Relaxed structures from a DFT study of these cases:
- an O vacancy with added S near the interface of amorphous Al2O3 on amorphous InGaZnO4
- an O vacancy near the interface of amorphous Al2O3 on amorphous InGaZnO4

They can include metastable forms and reference structures, such as a clean host or a free molecule. Learned potentials proposed many of the starting structures, and made any amorphous part.

A periodic cell (Al52Ga20In20O157SZn20, charge +4), relaxed in r2SCAN:
270
Lattice="11 0 0 0 11 0 0 0 25.6374" pbc="T T T"
O 7.529 9.482 0.234
O 0.254 9.925 0.223
Ga 8.282 3.749 0.295
In 2.571 3.95 0.506
O 5.651 7.175 0.638
Zn 3.55 0.548 0.712
Zn 6.98 0.273 0.755
In 9.378 9.111 1.018
Ga 5.68 5.299 1.055
O 8.961 5.304 1.139
In 3.549 7.505 1.119
O 5.825 3.256 1.154
In 10.928 6.154 1.192
O 1.373 7.733 1.177
O 3.827 5.367 1.4
O 9.09 2.649 1.571
Zn 10.985 2.925 1.643
O 0.411 0.991 1.739
O 3.114 2.208 1.727
O 3.266 9.894 1.707
Zn 1.399 9.675 1.83
O 0.92 4.492 2.234
O 5.731 0.326 2.404
O 8.667 10.693 2.358
Ga 5.584 2.166 2.539
O 9.601 7.578 2.525
O 6.38 5.614 2.847
Zn 8.395 5.906 2.928
Ga 10.242 0.383 2.993
O 4.268 7.759 3.108
Zn 8.686 2.979 3.389
Ga 2.757 2.111 3.509
O 0.275 9.797 3.451
In 4.204 9.966 3.553
O 7.004 2.225 3.764
O 1 6.775 3.777
O 4.503 2.817 3.92
Zn 4.903 4.811 3.884
Ga 1.35 4.949 3.995
Ga 10.666 8.04 3.959
In 7.289 0.013 4.078
O 9.367 4.504 4.343
Zn 2.831 7.21 4.288
In 6.012 7.419 4.254
O 9.968 1.563 4.376
O 2.886 0.535 4.464
O 1.565 3.081 4.482
O 3.164 5.281 4.616
O 5.943 9.489 4.568
O 7.937 6.978 4.894
Zn 1.444 10.213 4.96
O 2.893 8.959 5.088
O 8.729 10.112 5.335
Ga 5.795 2.58 5.412
Zn 10.759 3.272 5.378
O 6.141 4.417 5.496
O 10.637 8.236 5.769
O 6.705 1.075 5.925
In 8.197 5.125 5.937
O 0.81 4.958 5.997
O 5.035 6.96 6.092
In 9.73 0.618 6.314
In 2.753 4.104 6.397
In 8.626 8.338 6.498
Zn 2.865 1.004 6.551
O 4.263 2.469 6.574
O 0.731 10.853 6.649
Zn 0.262 6.63 6.712
In 3.869 8.446 6.868
O 9.847 2.648 7.012
Zn 5.588 5.46 7.255
O 9.338 6.411 7.341
O 4.128 10.582 7.287
O 1.806 2.505 7.393
O 1.762 7.807 7.494
In 6.345 10.939 7.575
O 7.008 8.942 7.685
O 7.424 4.436 7.771
Ga 0.785 9.379 7.759
O 8.463 0.477 8.031
O 3.969 4.61 8.091
In 8.105 2.578 8.439
Ga 4.405 2.731 8.496
O 6.09 1.903 8.634
In 0.297 3.06 8.631
O 10.1 9.13 8.558
Zn 8.511 5.555 8.955
O 4.133 8.463 9.002
O 5.909 6.235 9.117
O 1.917 9.903 9.226
Ga 3.841 10.401 9.166
O 3.406 1.307 9.469
Zn 2.298 7.762 9.46
In 6.258 8.255 9.492
O 9.508 3.833 9.576
O 10.804 1.299 9.836
O 5.687 10.413 9.784
In 9.302 10.806 9.819
Ga 10.009 7.889 10.004
Zn 1.537 0.525 10.112
Ga 4.647 5.308 10.065
O 0.581 7.004 10.063
O 8.291 7.154 10.092
O 4.564 3.477 10.313
O 1.455 3.708 10.353
Zn 6.154 1.28 10.508
O 8.106 1.437 10.554
O 3.172 6.402 10.688
Ga 3.008 2.72 11.047
O 9.823 9.315 11.235
In 9.711 2.512 11.342
In 1.308 5.528 11.38
O 2.1 1.259 11.782
O 5.46 5.948 11.803
Zn 7.373 6.566 11.763
O 10.145 5.782 11.925
Ga 4.247 7.529 11.877
O 3.33 9.26 11.86
O 5.901 8.502 11.952
O 5.21 1.183 12.171
O 7.995 4.664 12.341
Zn 4.982 10.296 12.274
O 3.116 3.846 12.561
S 9.595 4.613 12.748
O 10.114 1.036 12.793
Ga 9.816 8.743 12.987
Ga 0.925 0.985 13.131
O 8.228 7.713 13.173
O 0.595 7.962 13.24
Zn 4.372 5.186 13.299
Ga 2.252 8.96 13.338
O 3.425 7.122 13.477
O 1.133 5.177 13.562
Ga 5.841 1.946 13.663
O 5.59 3.773 13.827
Ga 6.66 8.471 13.785
Al 2.078 3.708 13.908
Al 7.285 4.094 13.903
O 7.72 2.365 13.954
O 1.403 10.502 14.003
O 6.227 10.23 14.06
O 1.014 2.429 14.232
Al 0.667 6.637 14.459
O 9.538 9.808 14.458
In 9.135 0.919 14.7
O 7.379 5.482 14.958
O 3.098 9.104 15.058
O 5.777 7.579 15.241
O 5.215 1.426 15.347
O 10.172 7.031 15.306
Al 3.63 7.422 15.362
O 4.109 5.656 15.455
O 2.945 3.456 15.558
O 1.902 6.691 15.679
Al 6.096 10.905 15.696
Al 1.945 10.293 15.756
Al 5.794 5.716 15.916
Al 8.626 6.384 15.928
Al 9.901 8.798 15.87
O 10.325 1.944 16.148
Al 1.117 2.402 16.093
O 7.767 0.238 16.197
Al 2.362 5.065 16.24
O 2.104 0.962 16.277
O 8.28 8.137 16.318
Al 4.52 2.764 16.358
O 0.621 4.176 16.395
O 0.423 9.521 16.423
O 5.741 4.043 16.715
O 5.501 9.679 16.789
Al 9.809 3.474 16.918
Al 6.603 8.217 16.94
O 8.886 4.999 16.986
O 8.062 2.711 17.286
O 3.907 7.6 17.304
O 6.689 6.357 17.362
Al 7.268 4.228 17.62
O 2.688 10.095 17.607
Al 7.888 1.05 17.79
O 4.185 1.961 17.873
Al 4.167 9.245 17.867
O 2.569 5.146 17.954
O 1.407 2.467 18.099
Al 2.562 0.991 18.153
Al 0.918 9.489 18.164
Al 2.765 6.827 18.442
O 6.425 0.485 18.601
Al 1.121 4.247 18.641
O 1.374 7.85 18.593
O 9.343 0.718 18.747
O 10.214 3.383 18.665
O 6.813 8.483 18.701
O 10.209 9.004 18.714
O 0.873 0.136 18.906
Al 10.869 1.714 18.942
O 0.045 5.645 18.872
Al 7.213 6.755 19.161
O 7.5 4.673 19.314
Al 10.691 7.343 19.338
Al 5.075 1.473 19.445
Al 9.421 4.97 19.397
O 8.937 6.745 19.385
O 4.551 9.268 19.627
Al 9.465 10.223 19.728
O 3.35 0.794 19.834
Al 6.366 9.92 19.816
O 3.468 6.694 20.03
O 5.946 6.33 20.322
O 5.963 2.757 20.428
O 1.85 4.203 20.361
O 7.962 10.192 20.545
O 0.464 1.838 20.61
Al 0.98 0.101 20.827
Al 6.122 4.571 20.804
Al 4.856 7.7 20.809
O 5.549 0.306 20.866
O 2.064 9.685 20.857
O 0.128 7.369 21.05
Al 3.767 10.4 20.978
O 9.795 4.635 21.069
Al 2.939 5.418 21.114
O 10.417 10.345 21.159
O 6.223 8.725 21.448
Al 1.327 2.988 21.551
O 4.373 4.515 21.645
Al 6.571 1.612 21.818
Al 1.671 8.116 21.822
Al 0.09 5.73 21.941
O 3.627 8.265 22.036
O 1.87 6.252 22.237
Al 7.579 9.591 22.173
O 8.231 2.313 22.265
O 7.166 4.836 22.301
O 2.71 2.392 22.513
Al 8.817 4.139 22.458
O 1.027 0.356 22.622
O 0.534 3.995 22.714
O 3.884 10.906 22.781
Al 4.137 3.331 22.941
Al 10.59 10.193 22.947
O 6.976 0.083 23.027
O 9.043 9.05 23.035
O 5.599 2.362 23.137
O 9.8 5.898 23.189
O 0.743 8.784 23.303
Al 2.493 0.809 23.355
O 5.006 6.428 23.556
Al 6.561 5.759 23.703
Al 4.133 7.901 23.668
Al 9.269 7.435 23.806
Al 5.35 10.82 23.791
Al 8.668 1.676 23.882
O 9.986 0.526 24.214
O 9.311 3.508 24.213
O 7.561 7.153 24.211
O 5.352 9.11 24.259
Al 0.086 3.966 24.377
O 4.051 3.47 24.703
O 2.827 8.052 24.815
O 2.159 0.552 25.02
Al 5.707 2.628 25.025
Al 1.036 8.375 25.042
O 6.698 4.612 25.087
O 7.485 1.948 25.198
Al 6.54 8.214 25.213
O 5.194 0.805 25.276
O 0.989 5.174 25.268
O 10.248 7.657 25.275
O 0.606 2.605 25.37
Al 0.439 0.767 25.502

A periodic cell (Al52Ga20In20O157SZn20, charge +4), relaxed in r2SCAN:
270
Lattice="11 0 0 0 11 0 0 0 25.6374" pbc="T T T"
O 7.545 9.5 0.23
O 0.248 9.94 0.22
Ga 8.282 3.749 0.309
In 2.561 3.991 0.506
O 5.653 7.199 0.632
Zn 3.557 0.568 0.712
Zn 6.989 0.283 0.758
In 9.384 9.116 1.041
Ga 5.686 5.324 1.061
O 8.944 5.341 1.056
In 10.915 6.169 1.145
In 3.549 7.526 1.11
O 5.868 3.276 1.174
O 1.374 7.745 1.155
O 3.834 5.395 1.384
O 9.1 2.683 1.61
O 0.406 1.006 1.74
O 3.128 2.237 1.677
Zn 0.001 2.946 1.654
O 3.275 9.905 1.699
Zn 1.404 9.678 1.826
O 0.916 4.556 2.172
O 5.771 0.341 2.41
O 8.689 10.691 2.389
O 9.595 7.573 2.529
Ga 5.696 2.182 2.563
O 6.385 5.64 2.849
Zn 8.411 5.852 2.891
Ga 10.267 0.386 3.015
O 4.271 7.764 3.112
O 0.284 9.788 3.448
Ga 2.823 2.112 3.455
Zn 8.804 2.975 3.479
In 4.203 9.955 3.553
O 7.088 2.221 3.801
O 1.011 6.786 3.794
O 4.561 2.8 3.915
Zn 4.927 4.811 3.901
Ga 1.298 4.947 3.975
Ga 10.66 8.032 3.969
In 7.295 0 4.093
O 9.357 4.639 4.229
O 1.542 3.081 4.263
Zn 2.844 7.196 4.296
In 6.024 7.42 4.274
O 2.898 0.538 4.429
O 10.014 1.531 4.434
O 3.167 5.257 4.597
O 5.933 9.493 4.575
O 7.906 7.01 5.008
Zn 1.436 10.223 4.971
O 2.882 8.96 5.104
Ga 5.843 2.593 5.429
O 8.679 10.089 5.397
O 6.183 4.423 5.496
Zn 0.129 2.946 5.571
O 10.641 8.233 5.782
In 8.291 5.107 5.921
O 6.724 1.075 5.953
O 0.841 4.928 5.966
O 5 6.948 6.095
In 9.647 0.588 6.381
In 2.808 4.172 6.422
Zn 2.939 1.024 6.461
O 4.276 2.512 6.579
In 8.627 8.326 6.567
O 0.654 10.831 6.627
Zn 0.294 6.61 6.684
In 3.857 8.444 6.882
O 1.63 2.459 6.997
O 9.782 2.647 7.003
Zn 5.669 5.493 7.253
O 4.166 10.611 7.25
O 9.399 6.414 7.361
O 1.747 7.796 7.544
In 6.376 10.955 7.619
Ga 0.73 9.363 7.723
O 7.463 4.471 7.765
O 7.019 8.965 7.79
O 4.045 4.619 8.106
O 8.444 0.505 8.153
In 8.125 2.631 8.499
Ga 4.46 2.76 8.495
O 6.112 1.92 8.636
In 0.296 2.921 8.558
O 10.06 9.184 8.561
Zn 8.573 5.578 8.95
O 4.161 8.521 8.992
O 5.939 6.252 9.135
Ga 3.826 10.455 9.104
O 1.917 9.927 9.166
O 3.38 1.359 9.394
Zn 2.281 7.897 9.531
O 9.6 3.917 9.565
In 6.254 8.258 9.576
O 10.842 1.294 9.777
O 1.812 3.694 9.761
O 5.61 10.498 9.899
Ga 4.663 5.316 10.049
Ga 9.941 7.984 9.981
In 9.294 10.98 9.999
Zn 1.508 0.48 10.139
O 0.501 7.079 10.148
O 8.308 7.117 10.158
O 4.655 3.468 10.364
Zn 6.128 1.473 10.573
O 8.082 1.659 10.614
O 3.164 6.421 10.584
Ga 3.011 2.718 10.944
In 1.298 5.343 10.871
O 9.801 9.365 11.283
In 9.448 3.022 11.545
O 2.014 1.351 11.749
O 3.193 9.235 11.709
O 5.404 5.977 11.824
Zn 7.484 6.263 11.797
Ga 4.194 7.515 11.86
Zn 4.846 10.34 11.892
O 5.8 8.586 11.967
O 5.046 1.21 12.17
O 0.107 4.199 12.155
O 2.787 4.089 12.335
O 8.115 4.501 12.3
O 10.021 1.227 12.73
Ga 9.822 8.601 12.978
Ga 0.82 0.999 13.105
O 8.21 7.634 13.102
Zn 4.232 5.083 13.208
Al 1.353 3.844 13.332
O 0.549 7.854 13.322
Ga 2.235 8.952 13.286
O 3.323 7.27 13.46
Ga 5.648 1.987 13.674
Ga 6.683 8.51 13.683
O 7.524 2.267 13.837
O 5.552 3.823 13.807
Al 7.314 4.068 13.773
O 1.297 10.469 13.934
O 6.592 10.329 14.061
O 1.335 2.358 14.241
In 8.651 0.557 14.303
O 9.533 9.677 14.434
O 1.393 5.136 14.483
Al 0.755 6.761 14.729
S 10.017 3.404 14.863
O 7.407 5.421 14.956
O 3.195 9.29 14.983
O 5.784 7.649 15.164
O 4.175 5.746 15.256
Al 3.756 7.6 15.304
O 5.168 1.41 15.393
O 10.193 6.967 15.522
O 9.757 1.954 15.61
Al 1.895 10.287 15.691
Al 6.091 10.903 15.685
Al 5.823 5.684 15.817
O 2.074 7.012 15.845
O 3.021 3.444 15.891
Al 2.602 5.206 15.907
Al 9.855 8.772 15.936
Al 1.519 2.51 16.046
O 0.035 3.762 16.13
Al 8.581 6.319 16.053
O 7.737 0.176 16.257
O 8.24 8.107 16.34
O 2.021 0.9 16.355
O 0.406 9.512 16.41
Al 4.522 2.72 16.487
O 5.631 4.09 16.753
O 5.478 9.692 16.758
Al 6.55 8.211 16.922
Al 9.394 3.281 17.05
O 8.749 4.939 17.184
O 6.656 6.347 17.32
O 4.049 7.623 17.298
O 7.759 2.641 17.412
Al 7.084 4.252 17.73
O 2.444 5.202 17.706
O 2.675 10.053 17.654
Al 7.783 0.945 17.841
Al 4.191 9.27 17.885
O 4.152 1.873 17.97
O 1.331 2.575 18.025
Al 2.52 0.928 18.205
Al 0.917 9.473 18.154
Al 2.758 6.848 18.283
O 1.336 7.811 18.553
O 6.344 0.404 18.668
O 9.33 0.672 18.681
O 9.98 3.241 18.694
Al 1.278 4.293 18.699
O 6.777 8.475 18.695
O 10.204 8.986 18.696
O 0.034 5.53 18.844
O 0.86 0.168 18.878
Al 10.831 1.721 18.978
Al 7.191 6.764 19.166
Al 9.374 4.915 19.345
O 8.93 6.709 19.304
Al 10.684 7.288 19.285
O 7.402 4.684 19.394
Al 5.017 1.426 19.539
O 4.533 9.274 19.646
Al 9.46 10.198 19.718
O 3.258 0.766 19.933
O 3.446 6.677 19.918
Al 6.344 9.899 19.854
O 1.96 4.187 20.349
O 5.92 6.35 20.333
O 5.915 2.742 20.458
O 7.959 10.188 20.543
O 0.507 1.872 20.593
Al 1.014 0.12 20.812
Al 6.101 4.58 20.833
Al 4.834 7.709 20.762
O 2.015 9.643 20.824
O 5.511 0.289 20.928
O 9.761 4.646 21.04
O 0.084 7.352 21.004
Al 3.728 10.33 21.04
Al 2.97 5.469 21.1
O 10.423 10.398 21.131
O 6.217 8.727 21.438
Al 1.37 3.001 21.56
O 4.373 4.546 21.668
Al 6.558 1.615 21.844
Al 1.615 8.111 21.792
Al 0.052 5.736 21.917
O 3.622 8.283 21.996
O 1.851 6.273 22.185
Al 7.568 9.598 22.18
O 8.218 2.321 22.255
O 7.148 4.849 22.314
Al 8.798 4.152 22.448
O 2.724 2.411 22.544
O 1.048 0.366 22.6
O 0.533 4.019 22.676
O 3.859 10.884 22.82
Al 10.587 10.219 22.926
O 6.976 0.092 23.035
Al 4.146 3.36 22.968
O 9.046 9.064 23.012
O 5.595 2.371 23.158
O 9.781 5.915 23.168
O 0.725 8.792 23.277
Al 2.491 0.826 23.374
O 4.99 6.452 23.544
Al 4.133 7.934 23.648
Al 6.544 5.78 23.711
Al 9.26 7.452 23.799
Al 5.349 10.841 23.804
Al 8.679 1.701 23.877
O 9.995 0.542 24.188
O 9.313 3.518 24.186
O 7.552 7.176 24.198
O 5.362 9.126 24.248
Al 0.087 3.973 24.352
O 4.06 3.498 24.722
O 2.825 8.087 24.792
O 2.148 0.56 25.03
Al 5.716 2.658 25.045
Al 1.033 8.399 25.028
O 6.679 4.62 25.079
O 7.503 1.966 25.203
O 0.994 5.197 25.212
Al 6.545 8.237 25.215
O 5.206 0.825 25.286
O 10.246 7.681 25.259
O 0.591 2.617 25.357
Al 0.432 0.782 25.512

A periodic cell (Al52Ga20In20O157SZn20, charge +3, net moment 1 μB), relaxed in r2SCAN:
270
Lattice="11 0 0 0 11 0 0 0 25.6374" pbc="T T T"
O 7.545 9.488 0.213
O 0.242 9.921 0.205
Ga 8.281 3.745 0.305
In 2.555 3.972 0.509
O 5.659 7.197 0.641
Zn 6.962 0.263 0.732
Zn 3.536 0.56 0.693
In 9.382 9.095 1.03
Ga 5.679 5.316 1.06
O 8.937 5.335 1.06
In 10.915 6.15 1.132
In 3.544 7.517 1.099
O 1.367 7.732 1.133
O 5.854 3.254 1.172
O 3.827 5.39 1.355
O 9.094 2.677 1.606
O 0.391 0.978 1.726
O 3.106 2.212 1.681
Zn 0.001 2.92 1.652
O 3.277 9.896 1.693
Zn 1.404 9.658 1.813
O 0.921 4.533 2.163
O 5.789 0.321 2.4
O 8.714 10.647 2.403
O 9.619 7.552 2.514
Ga 5.728 2.16 2.569
O 6.38 5.609 2.846
Zn 8.418 5.832 2.909
Ga 10.291 0.344 3.033
O 4.266 7.744 3.105
Ga 2.838 2.08 3.469
Zn 8.831 2.94 3.489
O 0.325 9.761 3.462
In 4.199 9.93 3.557
O 7.112 2.185 3.812
O 1.041 6.754 3.777
O 4.58 2.756 3.922
Zn 4.96 4.766 3.934
Ga 1.316 4.916 3.978
Ga 10.69 7.998 3.954
In 7.311 10.968 4.097
O 9.378 4.611 4.229
O 1.538 3.051 4.251
Zn 2.868 7.157 4.315
In 6.019 7.388 4.27
O 2.901 0.506 4.45
O 10.036 1.497 4.444
O 5.946 9.46 4.549
O 3.19 5.215 4.601
O 7.911 6.958 4.979
Zn 1.444 10.17 5.03
O 2.903 8.92 5.122
O 8.696 10.068 5.405
Ga 5.863 2.553 5.456
O 6.216 4.381 5.504
Zn 0.168 2.913 5.596
O 10.64 8.188 5.76
In 8.327 5.068 5.936
O 6.741 1.03 5.971
O 0.878 4.921 5.982
O 5.013 6.918 6.105
In 9.659 0.568 6.403
Zn 2.987 1.002 6.502
In 2.843 4.162 6.459
In 8.632 8.279 6.537
O 4.305 2.496 6.602
Zn 0.32 6.608 6.71
O 0.651 10.786 6.676
In 3.881 8.427 6.91
O 1.653 2.442 7.017
O 9.805 2.64 7.009
Zn 5.71 5.483 7.283
O 4.202 10.578 7.258
O 9.413 6.394 7.365
O 1.751 7.798 7.588
In 6.437 10.916 7.66
O 7.49 4.464 7.778
O 7.067 8.904 7.792
Ga 0.764 9.374 7.845
O 4.099 4.605 8.12
O 8.495 0.49 8.183
In 8.153 2.622 8.534
Ga 4.502 2.751 8.539
In 0.312 2.941 8.581
O 6.154 1.922 8.676
O 10.122 9.199 8.724
Zn 8.565 5.607 8.981
O 4.213 8.502 9.009
Ga 3.919 10.439 9.136
O 6.019 6.24 9.175
O 1.994 9.929 9.217
O 3.443 1.333 9.372
O 9.609 3.916 9.571
Zn 2.348 7.914 9.585
In 6.31 8.26 9.633
O 10.901 1.303 9.806
O 1.854 3.706 9.764
O 5.738 10.46 9.824
In 9.367 10.966 10.05
Zn 1.612 0.557 10.079
Ga 4.752 5.318 10.115
Ga 9.998 8.004 10.166
O 0.584 7.134 10.257
O 8.376 7.105 10.256
O 4.657 3.478 10.41
Zn 6.196 1.335 10.595
O 8.141 1.63 10.631
O 3.238 6.418 10.589
In 1.379 5.366 10.897
Ga 3.028 2.79 11.012
O 9.83 9.396 11.442
In 9.458 3.033 11.565
O 2.131 1.349 11.733
O 3.239 9.207 11.801
O 5.431 5.934 11.893
Zn 7.535 6.272 11.915
Ga 4.222 7.478 11.92
O 5.849 8.511 11.959
O 0.133 4.235 12.096
O 5.115 1.145 12.176
Zn 4.884 10.265 12.244
O 8.018 4.431 12.274
O 2.726 4.146 12.416
O 10.094 1.291 12.782
Ga 0.905 1.021 13.036
O 8.239 7.672 13.235
Ga 9.817 8.73 13.199
Zn 4.282 4.983 13.251
Ga 2.174 8.849 13.314
Al 1.251 3.908 13.415
O 3.271 7.201 13.469
O 0.483 7.84 13.528
Ga 5.743 1.868 13.703
O 5.581 3.69 13.789
Al 7.338 3.995 13.846
Ga 6.662 8.455 13.772
O 1.3 10.47 13.87
O 7.594 2.173 13.956
O 6.261 10.224 14.043
O 1.28 2.372 14.206
S 9.746 4.07 14.431
O 9.801 5.65 14.429
In 9.096 0.858 14.643
O 1.268 5.035 14.746
O 9.511 9.796 14.66
O 7.27 5.446 14.931
Al 0.59 6.711 14.959
O 3.15 9.236 14.988
O 4.133 5.665 15.237
O 5.68 7.594 15.196
Al 3.707 7.544 15.303
O 5.172 1.369 15.421
Al 1.895 10.309 15.61
Al 6.116 10.875 15.676
Al 5.764 5.674 15.838
Al 8.707 6.358 15.817
O 2.917 3.362 15.924
O 2.08 6.954 15.916
Al 1.356 2.356 16.003
Al 2.605 5.129 15.961
O 10.417 2.101 16.09
O 10.335 7.216 16.094
O 7.776 0.209 16.241
O 8.119 8.088 16.214
O 2.157 0.873 16.32
Al 9.805 8.911 16.291
O 0.45 9.681 16.422
Al 4.465 2.685 16.462
O 5.587 4.051 16.736
O 5.518 9.686 16.784
Al 9.383 3.291 16.909
Al 6.494 8.136 16.916
O 8.764 4.97 17.032
O 7.76 2.668 17.288
O 4.055 7.628 17.305
O 6.546 6.285 17.387
Al 7.087 4.311 17.635
O 2.725 10.075 17.737
Al 7.766 1.001 17.826
O 2.49 5.182 17.753
Al 4.221 9.271 17.883
O 4.154 1.878 17.989
O 1.302 2.602 17.964
Al 0.98 9.527 18.11
Al 2.555 0.927 18.179
Al 2.725 6.87 18.238
O 1.309 7.858 18.537
O 10.105 9.024 18.465
O 9.961 3.297 18.579
O 6.353 0.427 18.665
O 9.295 0.707 18.68
Al 1.301 4.282 18.697
O 6.778 8.452 18.689
O 0.849 0.197 18.835
O 0.058 5.526 18.805
Al 10.805 1.759 18.866
Al 7.179 6.729 19.133
O 8.929 6.701 19.246
Al 10.665 7.285 19.174
O 7.416 4.67 19.335
Al 9.378 4.908 19.285
Al 5.018 1.441 19.536
O 4.55 9.282 19.649
Al 9.447 10.205 19.645
Al 6.351 9.892 19.831
O 3.425 6.696 19.892
O 3.235 0.796 19.953
O 1.958 4.173 20.347
O 5.923 6.339 20.334
O 0.462 1.897 20.52
O 5.921 2.748 20.461
O 7.968 10.172 20.519
Al 1.015 0.147 20.741
Al 4.831 7.707 20.737
Al 6.107 4.576 20.807
O 2.022 9.658 20.797
O 5.511 0.295 20.917
O 0.063 7.374 20.916
O 9.751 4.644 20.989
Al 3.726 10.347 21.014
O 10.448 10.345 21.045
Al 2.961 5.474 21.07
O 6.212 8.724 21.436
Al 1.335 2.985 21.534
O 4.363 4.553 21.659
Al 1.601 8.116 21.732
Al 6.556 1.618 21.838
Al 0.024 5.75 21.846
O 3.611 8.257 21.98
O 1.81 6.274 22.134
O 8.22 2.32 22.247
Al 7.565 9.597 22.156
O 7.148 4.84 22.3
Al 8.81 4.161 22.421
O 1.022 0.395 22.536
O 2.699 2.418 22.534
O 0.489 4.005 22.648
O 3.843 10.88 22.801
Al 10.588 10.213 22.86
O 6.966 0.086 23.02
Al 4.13 3.36 22.954
O 9.047 9.066 22.98
O 5.583 2.369 23.149
O 9.758 5.927 23.105
O 0.725 8.796 23.239
Al 2.467 0.821 23.339
O 4.986 6.442 23.568
Al 4.122 7.923 23.631
Al 6.542 5.766 23.701
Al 9.252 7.453 23.769
Al 5.336 10.832 23.782
Al 8.681 1.704 23.867
O 9.994 0.533 24.156
O 9.307 3.525 24.181
O 7.548 7.17 24.183
O 5.349 9.119 24.24
Al 0.089 3.949 24.333
O 4.047 3.482 24.714
O 2.816 8.08 24.776
O 2.13 0.537 24.996
Al 5.706 2.648 25.037
Al 1.024 8.391 24.997
O 6.673 4.61 25.078
O 7.498 1.956 25.191
O 0.987 5.174 25.197
O 10.244 7.665 25.227
Al 6.536 8.226 25.201
O 5.194 0.812 25.27
O 0.58 2.594 25.345
Al 0.418 0.76 25.496
